Relaxed crystal structures

CaYSiBO6 (Cm), relaxed in r2SCAN:
{"group": "Cm", "cell": {"a": 6.642, "b": 11.534, "c": 9.45, "beta": 89.79}, "sites": [["Y", "2a", 0, 0, 0.016], ["Ca", "4b", 0.003, 0.3256, 0.007], ["Ca", "2a", -0.0021, 0, 0.4606], ["Y", "4b", 0.0003, 0.3299, 0.4545], ["B", "2a", 0.573, 0, 0.2338], ["B", "4b", 0.2155, 0.1196, 0.2323], ["O", "2a", 0.123, 0, 0.2398], ["O", "4b", 0.4422, 0.1065, 0.2348], ["O", "2a", 0.689, 0, 0.1049], ["O", "2a", 0.6723, 0, 0.3754], ["O", "4b", 0.1561, 0.1672, 0.0999], ["O", "4b", 0.1664, 0.1805, 0.3636], ["Si", "2a", 0.3966, 0, 0.7286], ["Si", "4b", 0.7938, 0.131, 0.7308], ["O", "2a", 0.8889, 0, 0.7093], ["O", "4b", 0.5462, 0.1151, 0.7317], ["O", "2a", 0.3107, 0, 0.5702], ["O", "2a", 0.2768, 0, 0.8733], ["O", "4b", 0.8361, 0.1934, 0.5825], ["O", "4b", 0.8557, 0.1718, 0.8846]]}
